Relaxed surfaces of CaAg2Bi2 (P4/nmm)

Miller indices refer to the conventional cell with roughly a = 4.8 Å, c = 11.8 Å. A slab's termination, or an adsorbate's site, needn't be the most stable one. Unless it was free, the lattice is the bulk crystal's, which may come from another functional.

A (001) slab (4 Ag, 4 Bi and 2 Ca atoms), relaxed in r2SCAN with the first 3 atoms held:
10
Lattice="4.6707 0 0 0 4.6707 0 0 0 25.988" pbc="T T F"
Bi 1.168 1.168 12.11
Ca 3.503 3.503 13.192
Ag 1.168 1.168 14.845
Ca 1.168 1.168 8.2
Bi 3.503 3.503 8.39
Ag 3.503 1.168 10.379
Ag 1.168 3.503 10.379
Bi 3.503 1.168 16.611
Bi 1.168 3.503 16.611
Ag 3.503 3.503 18.305
